Relaxed crystal structures

FrB3O5 (P212121), relaxed in r2SCAN:
{"group": "P2_12_12_1", "cell": {"a": 6.552, "b": 8.621, "c": 8.926}, "sites": [["Fr", "4a", 0.4776, 0.7514, 0.3637], ["B", "4a", 0.0644, 0.148, 0.356], ["B", "4a", 0.2541, 0.3668, 0.4717], ["B", "4a", 0.9753, 0.4227, 0.3035], ["O", "4a", 0.2286, 0.2123, 0.4499], ["O", "4a", 0.9674, 0.2705, 0.265], ["O", "4a", 0.1225, 0.4738, 0.4048], ["O", "4a", 0.4076, 0.4303, 0.5522], ["O", "4a", 0.846, 0.528, 0.2397]]}

RbB3O5 (C2/c), relaxed in r2SCAN:
{"group": "C2/c", "cell": {"a": 9.85, "b": 8.873, "c": 9.193, "beta": 103.9}, "sites": [["Rb", "8f", 0.0779, 0.3453, 0.4463], ["B", "8f", 0.2026, 0.008, 0.2359], ["B", "8f", 0.3199, 0.2513, 0.1796], ["B", "8f", 0.4262, 0.4617, 0.0676], ["O", "8f", 0.0819, 0.0084, 0.0971], ["O", "8f", 0.1546, 0.0583, 0.3644], ["O", "8f", 0.2452, 0.3512, 0.243], ["O", "8f", 0.3136, 0.0991, 0.2011], ["O", "8f", 0.4089, 0.3036, 0.0959]]}

CsB3O5 (P41212), relaxed in r2SCAN:
{"group": "P4_12_12", "cell": {"a": 7.319, "c": 10.553}, "sites": [["Cs", "4a", 0.711, 0.711, 0], ["B", "4a", 0.1109, 0.1109, 0], ["B", "8b", 0.3434, 0.3006, 0.8878], ["O", "8b", 0.2206, 0.1619, 0.8886], ["O", "4a", 0.3894, 0.3894, 0], ["O", "8b", 0.4163, 0.3566, 0.7757]]}

CsB3O5 (P41), relaxed in r2SCAN:
{"group": "P4_1", "cell": {"a": 7.268, "c": 10.455}, "sites": [["Cs", "4a", 0.2124, 0.279, 0], ["B", "4a", 0.1012, 0.6241, 0.2442], ["B", "4a", 0.1669, 0.3093, 0.6088], ["B", "4a", 0.2122, 0.3526, 0.3828], ["O", "4a", 0.0974, 0.3732, 0.7219], ["O", "4a", 0.1443, 0.7473, 0.3516], ["O", "4a", 0.1551, 0.4212, 0.5008], ["O", "4a", 0.1628, 0.435, 0.2718], ["O", "4a", 0.1968, 0.6843, 0.1269]]}

RbB3O5 (P41), relaxed in r2SCAN:
{"group": "P4_1", "cell": {"a": 7.079, "c": 10.305}, "sites": [["Rb", "4a", 0.2057, 0.2908, 0], ["B", "4a", 0.0869, 0.6164, 0.2456], ["B", "4a", 0.1834, 0.3094, 0.6122], ["B", "4a", 0.217, 0.3428, 0.3819], ["O", "4a", 0.1179, 0.383, 0.7267], ["O", "4a", 0.1334, 0.7425, 0.3542], ["O", "4a", 0.1776, 0.4231, 0.5022], ["O", "4a", 0.1535, 0.4219, 0.2703], ["O", "4a", 0.1799, 0.6813, 0.1251]]}

CsAl3O5 (C2/c), relaxed in r2SCAN:
{"group": "C2/c", "cell": {"a": 10.989, "b": 10.39, "c": 11.092, "beta": 110.96}, "sites": [["Cs", "8f", 0.0729, 0.3474, 0.4245], ["Al", "8f", 0.2211, 0.0085, 0.2517], ["Al", "8f", 0.381, 0.2491, 0.246], ["Al", "8f", 0.432, 0.4557, 0.0661], ["O", "8f", 0.0881, 0.0366, 0.1009], ["O", "8f", 0.1698, 0.0435, 0.3805], ["O", "8f", 0.2549, 0.3425, 0.25], ["O", "8f", 0.3606, 0.0878, 0.2583], ["O", "8f", 0.4584, 0.2962, 0.1299]]}

FrAl3O5 (C2/c), relaxed in r2SCAN:
{"group": "C2/c", "cell": {"a": 11.198, "b": 10.611, "c": 10.922, "beta": 107.91}, "sites": [["Fr", "8f", 0.0846, 0.3387, 0.4434], ["Al", "8f", 0.2157, 0.9896, 0.2439], ["Al", "8f", 0.2648, 0.2318, 0.1238], ["Al", "8f", 0.4151, 0.4618, 0.0513], ["O", "8f", 0.0835, 0.9697, 0.0995], ["O", "8f", 0.1582, 0.0503, 0.3633], ["O", "8f", 0.2146, 0.3435, 0.2103], ["O", "8f", 0.3146, 0.09, 0.1955], ["O", "8f", 0.3566, 0.3049, 0.0306]]}

FrB3O5 (P41), relaxed in r2SCAN:
{"group": "P4_1", "cell": {"a": 7.355, "c": 10.475}, "sites": [["Fr", "4a", 0.2155, 0.2737, 0], ["B", "4a", 0.1072, 0.6278, 0.2435], ["B", "4a", 0.1606, 0.3093, 0.6076], ["B", "4a", 0.2109, 0.3568, 0.3827], ["O", "4a", 0.0887, 0.3691, 0.7202], ["O", "4a", 0.1488, 0.7497, 0.3509], ["O", "4a", 0.1482, 0.4206, 0.5001], ["O", "4a", 0.1672, 0.4411, 0.2721], ["O", "4a", 0.2032, 0.6862, 0.1269]]}

FrB3O5 (C2/c), relaxed in r2SCAN:
{"group": "C2/c", "cell": {"a": 10.526, "b": 9.039, "c": 9.347, "beta": 101.35}, "sites": [["Fr", "8f", 0.0916, 0.3494, 0.4638], ["B", "8f", 0.1872, 0.0179, 0.2241], ["B", "8f", 0.3078, 0.2666, 0.1733], ["B", "8f", 0.4313, 0.4646, 0.0736], ["O", "8f", 0.0795, -0.0036, 0.0888], ["O", "8f", 0.1317, 0.0639, 0.346], ["O", "8f", 0.2493, 0.3715, 0.2441], ["O", "8f", 0.2835, 0.1185, 0.1836], ["O", "8f", 0.4008, 0.3112, 0.0961]]}
